Relaxed structures: amorphous Ge46Si15Se34Te5

A learned potential made each cell by melting and quenching, and DFT then relaxed it at 0 K.

A cell of the glass, with its volume free (46 Ge, 34 Se, 15 Si and 5 Te atoms), relaxed in r2SCAN+rVV10:
100
Lattice="13.8341 0 0 0 13.8341 0 0 0 13.8341" pbc="T T T"
Ge 1.714 0.893 0.147
Ge 9.766 5.581 0.144
Te 11.178 9.716 0.348
Se 2.975 2.9 0.379
Ge 4.406 12.069 0.5
Se 7.98 11.276 0.75
Ge 12.645 12.681 0.806
Ge 9.007 7.986 1.022
Ge 13.812 6.58 1.076
Se 5.616 8.2 1.135
Si 2.184 12.518 1.059
Si 7.436 13.481 1.138
Se 13.423 1.195 1.168
Si 5.897 10.43 1.408
Se 5.338 0.019 1.877
Se 12.711 4.608 2.003
Te 9.64 2.878 2.695
Si 8.842 0.477 2.799
Se 0.402 8.235 2.755
Se 7.068 5.858 2.99
Se 1.924 11.751 3.221
Se 2.531 1.693 3.361
Te 10.918 13.067 3.448
Se 2.372 5.157 3.468
Ge 5.989 10.477 3.827
Si 12.62 5.29 4.16
Se 8.13 9.319 4.174
Si 0.748 6.59 4.277
Se 6.077 2.472 4.385
Ge 11.23 1.677 4.518
Se 10.664 6.424 4.555
Si 6.695 7.531 4.551
Si 1.745 3.319 4.716
Se 4.693 8.623 4.662
Ge 2.124 13.62 4.719
Ge 7.569 0.453 4.822
Ge 7.808 4.457 4.862
Ge 13.142 3.208 5.246
Ge 5.967 12.452 5.369
Se 12.233 10.047 5.748
Se 13.831 13.741 5.707
Se 1.483 7.519 6.187
Ge 9.483 1.22 6.252
Ge 4.024 13.72 6.28
Si 4.821 2.199 6.356
Se 7.1 6.301 6.401
Se 2.956 3.482 6.716
Ge 9.953 10.167 6.667
Ge 11.16 6.639 6.925
Ge 8.628 3.335 6.982
Se 7.009 11.258 7.13
Ge 12.685 3.307 7.633
Ge 13.545 6.898 7.694
Se 2.993 10.429 7.688
Si 10.569 4.479 7.85
Ge 12.575 11.048 7.861
Si 6.423 2.871 8.019
Se 9.749 8.146 8.043
Ge 0.353 13.081 8.043
Ge 4.8 6.406 8.184
Ge 10.379 0.22 8.316
Ge 3.536 12.654 8.44
Ge 12.636 1.124 8.762
Ge 0.493 4.776 8.808
Ge 10.199 11.671 8.941
Ge 5.96 12.399 8.902
Se 6.346 8.184 9.051
Ge 13.452 9.004 9.05
Ge 6.687 0.907 9.433
Se 5.882 4.475 9.48
Ge 1.784 10.067 9.741
Se 9.022 1.444 10.01
Se 10.27 4.851 10.086
Se 2.858 2.208 10.331
Se 3.132 6.432 10.3
Si 12.551 4.979 10.435
Ge 2.388 12.41 10.704
Se 12.036 11.803 10.829
Si 5.423 9.019 10.918
Ge 6.309 11.214 11.001
Si 12.946 1.465 11.148
Si 3.133 8.624 11.086
Ge 8.727 11.351 11.136
Te 13.028 7.381 11.35
Ge 1.387 0.7 11.52
Ge 10.575 9.695 11.546
Ge 5.559 1.103 11.68
Ge 9.354 13.653 11.826
Ge 4.591 12.66 12
Ge 4.2 3.13 12.164
Se 12.888 3.527 12.232
Te 8.567 7.268 12.164
Ge 11.738 13.64 12.457
Ge 4.07 5.687 12.573
Ge 5.988 7.472 12.676
Ge 1.465 6.141 12.897
Se 7.713 1.095 13.176
Se 2.41 8.465 13.238
Se 0.794 11.516 13.42
Ge 11.687 7.131 13.798

A cell of the glass, with its volume free (46 Ge, 34 Se, 15 Si and 5 Te atoms), relaxed in r2SCAN+rVV10:
100
Lattice="13.6725 0 0 0 13.6725 0 0 0 13.6725" pbc="T T T"
Ge 6.037 6.144 0.146
Se 9.667 6.444 0.307
Ge 9.95 12.344 0.264
Ge 7.865 1.666 0.385
Te 0.358 11.449 0.437
Ge 2.156 3.928 0.592
Ge 6.794 8.53 0.606
Ge 3.598 6.119 0.791
Te 13.021 4.841 0.994
Si 9.822 2.748 1.233
Se 12.658 8.194 1.638
Se 4.409 13.04 1.617
Ge 8.107 13.225 1.639
Ge 9.164 8.525 1.655
Si 6.28 2.723 1.847
Ge 0.098 0.858 1.938
Si 9.251 4.95 1.991
Ge 11.747 13.04 2.023
Ge 6.837 5.011 2.224
Se 5.004 9.294 2.171
Si 13.49 10.11 2.495
Ge 2.378 0.107 2.747
Ge 3.949 7.201 3.008
Ge 6.472 11.693 2.951
Ge 13.616 3.16 3.063
Te 9.84 1.063 3.259
Se 2.401 4.004 3.306
Se 1.848 9.96 3.554
Se 11.864 11.189 3.72
Si 5.73 1.875 3.971
Si 3.342 2.01 3.984
Se 10.311 5.418 3.965
Si 5.855 6.226 4.106
Ge 11.445 3.333 4.356
Se 13.432 6.669 4.435
Se 7.68 7.554 4.46
Ge 1.988 7.683 4.682
Ge 1.747 12.334 4.716
Se 8.578 11.054 4.754
Ge 6.001 13.333 4.844
Se 7.553 3.069 4.993
Si 7.397 9.403 5.783
Ge 3.793 12.941 5.918
Se 2.399 1.372 5.968
Ge 13.281 11.718 6.005
Se 12.405 0.349 6.096
Se 4.996 5.428 6.073
Ge 8.193 13.244 6.155
Se 5.26 9.913 6.276
Si 13.244 5.558 6.467
Se 11.836 3.833 6.692
Si 6.84 4.292 6.803
Se 2.353 8.466 6.925
Se 1.667 4.775 7.011
Se 8.699 5.428 7.609
Se 8.69 9.153 7.639
Si 1.452 6.748 8.114
Si 11.664 0.169 8.24
Se 12.855 6.967 8.247
Ge 3.826 2.831 8.32
Ge 3.672 12.482 8.328
Se 6.291 2.827 8.438
Se 9.756 1.472 8.466
Ge 5.551 10.885 8.506
Se 1.506 11.486 8.545
Ge 7.475 12.478 8.547
Se 11.349 11.568 8.59
Si 7.965 7.286 8.762
Se 5.774 7.033 9.302
Se 13.22 1.11 9.603
Ge 4.037 0.751 9.817
Ge 9.355 11.697 9.953
Se 2.526 6.806 10.139
Ge 5.123 9.203 10.262
Ge 6.395 0.236 10.365
Ge 3.712 4.388 10.377
Se 9.423 7.494 10.541
Ge 9.684 1.899 10.854
Ge 1.173 11.603 10.968
Se 12.989 8.77 11.1
Si 9.02 9.677 11.242
Se 1.547 3.737 11.291
Ge 12.729 13.211 11.39
Se 10.997 3.846 11.467
Ge 2.718 13.541 11.637
Ge 7.384 2.229 11.657
Ge 3.119 9.942 11.698
Ge 10.246 13.28 11.669
Ge 0.536 6.731 11.898
Ge 5.805 4.342 12.016
Ge 6.737 9.76 12.021
Se 6.394 12.213 12.341
Ge 1.651 1.839 12.729
Ge 3.991 11.986 13.08
Ge 12.383 9.517 13.236
Ge 13.098 1.162 13.254
Ge 10.007 9.95 13.414
Si 11.674 3.022 13.484
Te 2.237 8.204 13.53
Te 4.577 2.597 13.634

A cell of the glass, with its volume free (46 Ge, 34 Se, 15 Si and 5 Te atoms), relaxed in r2SCAN+rVV10:
100
Lattice="13.7796 0 0 0 13.7796 0 0 0 13.7796" pbc="T T T"
Si 10.583 0.214 0.054
Ge 12.804 4.829 0.171
Te 6.753 8.97 0.155
Ge 5.385 0.918 0.426
Ge 12.791 1.079 0.41
Se 13.76 9.636 0.413
Ge 6.603 12.506 0.376
Ge 6.694 2.953 0.475
Ge 2.18 2.781 1.132
Ge 3.547 4.842 1.105
Ge 10.52 5.323 1.058
Si 2.039 6.782 1.106
Se 10.634 7.762 1.302
Ge 2.385 12.505 1.331
Se 9.177 1.07 1.643
Ge 13.613 3.028 1.726
Se 3.372 8.528 1.883
Si 12.747 8.291 2.013
Ge 3.475 0.892 2.054
Si 6.995 3.691 2.741
Se 0.355 6.555 2.671
Se 5.418 5.411 2.807
Ge 1.93 10.573 2.939
Ge 9.309 4.54 3.168
Se 9.616 11.129 3.159
Se 12.931 12.888 3.2
Ge 8.954 13.389 3.518
Se 4.284 11.025 3.651
Se 6.608 13.343 3.803
Ge 13.271 2.681 4.096
Se 12.572 9.155 4.125
Si 11.654 11.239 4.174
Ge 6.333 1.905 4.407
Ge 10.824 3.007 4.422
Se 2.662 3.617 4.366
Se 9.268 6.596 4.439
Ge 3.818 1.497 4.489
Ge 13.755 0.411 5.099
Se 3.349 7.231 5.165
Ge 9.884 0.98 5.307
Ge 6.096 6.86 5.311
Se 13.482 4.657 5.756
Ge 3.544 11.44 5.842
Ge 2.392 13.669 5.886
Se 6.953 9.166 6.006
Si 3.338 5.033 6.054
Se 1.53 10.192 6.377
Si 11.744 13.742 6.428
Si 11.302 4.13 6.503
Se 11.547 11.471 6.464
Te 7.896 2.153 6.563
Si 10.035 6.101 6.567
Se 5.375 4.845 6.903
Si 2.656 8.373 7.099
Se 11.24 7.838 7.3
Ge 5.469 10.575 7.264
Si 1.411 5.081 7.41
Te 6.687 13.072 7.462
Se 8.343 5.554 7.953
Ge 9.397 9.397 8.098
Se 1.027 7.173 8.206
Ge 2.106 0.138 8.327
Se 3.412 2.127 8.482
Se 4.338 8.809 8.545
Ge 11.748 0.798 8.627
Se 11.303 3.201 8.595
Se 3.183 11.987 9.237
Ge 1.78 3.681 9.32
Ge 8.577 7.378 9.514
Ge 0.105 0.445 9.768
Ge 7.487 0.403 9.793
Te 11.447 10.125 9.864
Ge 9.934 0.218 10.145
Se 7.144 2.954 10.203
Se 3.386 5.09 10.368
Se 6.438 6.89 10.503
Se 7.888 10.836 10.627
Ge 0.385 2.523 10.974
Se 10.302 6.384 11.048
Si 9.941 11.765 11.061
Ge 4.859 3.409 11.233
Ge 4.286 12.631 11.27
Te 0.012 12.24 11.42
Se 13.555 7.042 11.54
Ge 6.701 12.692 11.607
Se 3.027 8.575 11.895
Ge 4.169 1.209 12.036
Si 10.224 1.661 12.018
Ge 11.528 8.407 12.205
Ge 8.343 3.101 12.394
Ge 12.244 2.88 12.455
Ge 1.978 1.844 12.661
Ge 6.833 6.629 12.821
Ge 8.995 5.448 12.867
Si 1.165 7.929 13.046
Ge 5.337 4.717 13.253
Se 10.235 11.764 13.374
Ge 0.917 13.569 13.459
Ge 4.213 11.764 13.645
Si 4.266 9.392 13.664

A cell of the glass, with its volume free (46 Ge, 34 Se, 15 Si and 5 Te atoms), relaxed in r2SCAN+rVV10:
100
Lattice="13.8809 0 0 0 13.8809 0 0 0 13.8809" pbc="T T T"
Ge 5.015 9.498 0.041
Se 9.96 0.65 0.169
Se 6.321 7.511 0.192
Ge 2.615 8.915 0.255
Ge 6.292 13.78 0.282
Si 1.169 2.144 0.576
Se 9.828 6.882 0.661
Se 13.226 0.796 0.874
Si 11.398 2.043 1.283
Ge 1.779 10.97 1.281
Ge 4.076 13.869 1.324
Ge 2.374 6.73 1.41
Ge 8.102 0.872 1.672
Ge 7.99 3.376 1.779
Se 5.909 10.787 1.892
Te 13.722 6.403 2.044
Ge 5.656 3.926 2.266
Se 13.605 10.353 2.298
Se 1.962 3.025 2.55
Ge 4.134 2.017 2.637
Se 9.717 10.003 2.909
Si 2.971 12.405 2.874
Ge 10.81 12.359 3.028
Se 11.445 2.733 3.425
Ge 3.194 6.832 3.748
Ge 7.335 9.7 3.717
Ge 8.757 13.652 3.821
Ge 9.244 3.73 3.858
Ge 5.346 5.67 4.019
Se 1.159 13.358 4.011
Se 3.494 9.233 4.147
Si 0.212 11.28 4.333
Ge 7.065 12.054 4.584
Ge 4.615 12.415 4.642
Se 11.132 7.051 4.678
Se 4.197 1.041 4.902
Si 10.649 9.316 4.975
Ge 9.088 5.894 5.141
Si 11.842 11.408 5.073
Ge 8.411 1.819 5.2
Ge 6.927 7.293 5.154
Si 1.617 9.743 5.404
Si 1.772 6.436 5.649
Se 0.138 8.025 5.593
Se 1.067 4.318 5.682
Ge 6.114 2.086 6.01
Ge 4.908 4.253 6.089
Se 9.21 9.309 6.77
Ge 4.028 11.681 6.965
Ge 7.353 12.307 6.984
Se 11.653 2.492 7.088
Se 11.581 12.317 7.158
Ge 9.279 2.403 7.46
Ge 2.783 4.318 7.508
Ge 8.841 4.903 7.461
Se 3.021 6.816 7.513
Se 2.096 10.427 7.528
Te 6.401 5.892 7.582
Se 5.944 10.46 7.689
Si 9.522 11.452 7.661
Ge 6.237 0.489 7.864
Se 2.366 0.938 8.032
Si 4.127 13.474 8.5
Te 12.373 8.608 9.145
Si 12.292 3.135 9.166
Se 13.75 4.898 9.23
Ge 8.005 1.247 9.329
Se 5.014 3.721 9.656
Ge 2.959 2.43 9.802
Ge 9.456 5.602 9.77
Si 9.617 11.49 10.002
Se 13.292 1.464 10.364
Se 10.527 3.585 10.484
Se 6.761 8.723 10.495
Ge 10.498 7.691 10.574
Se 4.083 12.601 10.605
Ge 0.88 3.321 10.696
Se 8.293 13.248 10.839
Ge 6.943 2.883 10.872
Se 11.567 12.19 10.867
Ge 3.78 6.378 10.983
Ge 13.232 10.334 11.038
Si 8.884 9.477 11.06
Ge 3.61 0.86 11.566
Ge 7.782 5.122 11.562
Te 2.102 8.443 11.637
Si 6.101 6.923 11.834
Ge 5.685 1.68 12.569
Ge 11.485 7.263 12.78
Ge 1.027 4.045 12.99
Ge 3.034 5.442 13.196
Se 12.329 9.396 13.241
Se 1.314 12.276 13.173
Ge 6.601 11.403 13.334
Te 9.046 10.504 13.394
Si 2.427 0.363 13.551
Se 11.341 3.679 13.553
Ge 13.032 5.5 13.626
Se 5.047 3.926 13.729
Ge 9.045 4.768 13.78

A cell of the glass, with its volume free (46 Ge, 34 Se, 15 Si and 5 Te atoms), relaxed in r2SCAN+rVV10:
100
Lattice="13.825 0 0 0 13.825 0 0 0 13.825" pbc="T T T"
Ge 2.502 3.268 0.326
Se 7.53 10.195 0.315
Ge 9.535 11.577 0.293
Se 10.088 3.286 0.609
Ge 5.398 12.051 0.636
Se 6.918 5.37 0.799
Se 13.018 1.124 0.865
Se 0.521 4.624 1.038
Se 3.222 13.779 1.043
Si 7.82 3.33 1.056
Ge 2.27 6.687 1.768
Se 3.909 10.396 1.89
Ge 3.497 2.025 2.395
Se 10.081 12.623 2.395
Se 0.342 11.727 2.469
Si 2.61 12.121 2.556
Si 0.033 0.166 2.735
Se 6.656 13.066 2.811
Se 7.887 2.565 3.23
Se 3.324 5.079 3.31
Se 0.953 8.22 3.278
Se 8.96 6.418 3.402
Ge 5.824 1.363 3.577
Se 11.466 9.348 3.657
Se 7.795 9.886 3.867
Si 9.837 10.925 3.857
Se 12.27 5.287 3.958
Ge 1.863 1.162 4.085
Se 12.163 0.902 4.18
Ge 6.903 7.281 4.503
Ge 6.13 11.524 4.681
Se 2.981 12.912 4.694
Si 10.417 6.05 5.068
Se 6.018 4.712 5.171
Si 13.799 1.942 5.381
Ge 2.163 5.476 5.36
Si 1.701 7.783 5.35
Ge 13.717 4.37 5.667
Te 3.836 9.209 5.779
Si 11.406 9.659 5.937
Se 10.307 11.711 5.986
Ge 5.488 1.135 6.157
Ge 3.323 2.221 6.193
Se 9.704 4.145 6.226
Ge 4.04 4.491 6.61
Si 7.545 4.31 6.822
Ge 7.885 7.739 6.886
Ge 10.412 7.651 6.855
Se 13.381 10.277 6.897
Ge 7.66 11.854 7.021
Si 0.273 8.109 7.189
Se 7.513 2.042 7.414
Se 5.215 12.874 7.457
Te 13.692 0.835 7.721
Ge 12.799 4.533 7.934
Ge 2.12 2.179 8.331
Ge 11.447 2.41 8.257
Ge 12.268 6.898 8.3
Ge 3.568 9.747 8.32
Ge 7.59 9.682 8.362
Se 7.159 5.806 8.551
Te 2.221 11.98 8.797
Ge 4.713 5.082 8.894
Ge 1.917 8.135 8.902
Se 8.761 13.181 8.923
Ge 1.048 4.212 9.159
Ge 5.567 9.834 9.712
Ge 12.234 11.968 9.684
Ge 7.045 1.076 9.764
Ge 2.628 6.013 9.777
Ge 4.976 13.486 9.84
Ge 3.408 1.531 10.324
Se 5.227 3.252 10.378
Ge 8.932 9.634 10.442
Ge 12.545 7.899 10.61
Si 0.564 11.247 10.643
Ge 11.806 2.227 10.761
Si 0.866 8.926 10.833
Ge 11.265 9.992 10.932
Ge 8.151 11.899 10.944
Ge 0.108 3.349 11.26
Se 9.041 5.341 11.286
Te 5.601 7.779 11.344
Ge 5.631 11.697 11.408
Si 11.869 13.678 11.399
Ge 8.297 1.512 11.94
Ge 9.942 3.31 12.016
Si 2.258 6.237 12.131
Ge 1.751 1.798 12.207
Ge 7.96 8.374 12.356
Ge 9.63 13.286 12.352
Si 0.198 5.252 12.642
Se 12.204 6.604 12.614
Ge 0.073 0.027 12.743
Se 2.046 8.451 12.749
Se 1.233 11.793 12.774
Se 3.873 5.045 13.23
Se 6.618 1.756 13.631
Ge 9.045 6.349 13.62
Te 11.426 9.908 13.584

A cell of the glass, with its volume free (46 Ge, 34 Se, 15 Si and 5 Te atoms), relaxed in r2SCAN+rVV10:
100
Lattice="13.809 0 0 0 13.809 0 0 0 13.809" pbc="T T T"
Si 9.694 3.78 0.093
Ge 12.698 7.341 0.112
Ge 1.578 5.035 0.259
Si 9.371 13.668 0.294
Ge 6.23 11.701 0.393
Ge 1.833 9.281 0.585
Se 2.045 1.345 0.977
Te 9.497 7.527 1.109
Ge 5.681 8.209 1.105
Se 7.232 13.726 1.082
Ge 7.515 4.061 1.156
Se 4.121 12.427 1.231
Se 13.237 5.315 1.607
Ge 4.48 1.432 1.676
Si 7.219 6.434 1.771
Ge 2.881 3.551 1.9
Se 13.715 8.731 1.877
Se 7.013 10.061 1.923
Ge 11.274 3.902 1.958
Te 12.391 11.925 2.01
Se 3.577 8.586 2.324
Si 10.617 13.662 2.273
Ge 2.051 0.302 3.342
Ge 11.618 1.827 3.273
Ge 4.309 10.95 3.281
Se 7.498 2.958 3.408
Se 10.429 5.374 3.699
Se 1.828 11.693 3.67
Se 9.173 12.611 3.743
Se 1.572 3.654 3.982
Se 6.891 6.577 3.992
Ge 0.16 1.644 4.11
Si 11.077 11.415 4.1
Ge 5.428 4.499 4.154
Se 10.589 9.224 4.413
Ge 3.799 1.723 4.616
Se 5.545 13.516 4.764
Si 9.222 3.83 4.865
Se 13.791 7.35 5.187
Se 10.572 2.086 5.427
Te 5.893 9.878 5.727
Se 3.302 6.707 5.922
Se 11.924 12.486 5.929
Si 12.242 8.819 5.969
Ge 1.948 10.646 6.068
Ge 7.095 1.144 6.21
Ge 8.876 7.11 6.366
Se 0.115 1.492 6.493
Si 13.362 10.826 6.515
Ge 5.972 4.571 6.643
Ge 2.455 0.99 6.675
Si 5.545 12.192 6.702
Si 8.351 4.795 6.849
Ge 1.588 8.136 6.838
Ge 6.842 8.104 7.449
Ge 3.171 12.469 7.372
Si 4.947 6.57 7.5
Se 7.458 12.977 7.647
Ge 10.86 7.817 7.712
Ge 5.503 2.481 7.807
Ge 3.164 2.485 8.506
Se 9.114 3.432 8.609
Te 12.004 5.679 8.613
Ge 0.535 6.732 8.887
Ge 13.17 10.534 8.864
Ge 2.048 4.618 9.372
Se 10.801 11.445 9.392
Si 10.025 9.182 9.511
Ge 4.078 5.977 9.643
Ge 7.613 9.018 9.559
Ge 6.98 3.169 9.679
Ge 2.822 12.756 9.795
Se 12.532 1.814 9.935
Se 0.321 12.528 10.006
Se 6.732 11.197 10.124
Se 2.556 9.498 10.172
Se 3.306 1.183 10.529
Ge 0.118 8.818 10.624
Ge 6.1 5.222 10.747
Ge 7.258 7.341 11.344
Ge 3.359 7.519 11.409
Se 10.906 8.528 11.539
Si 11.424 0.806 11.587
Si 11.315 12.207 11.63
Se 7.181 1.656 11.672
Te 0.689 4.124 11.732
Ge 0.569 1.365 11.787
Ge 3.142 11.343 11.764
Se 10.185 4.973 12
Ge 13.505 11.07 12.048
Ge 5.502 10.741 12.056
Si 9.36 7.068 12.463
Ge 5.393 8.382 12.522
Ge 9.486 1.719 12.63
Se 4.782 4.649 12.677
Ge 1.433 7.309 12.984
Se 9.569 11.644 13.029
Se 12.49 1.166 13.602
Ge 5.838 2.713 13.635
Ge 1.564 11.738 13.682
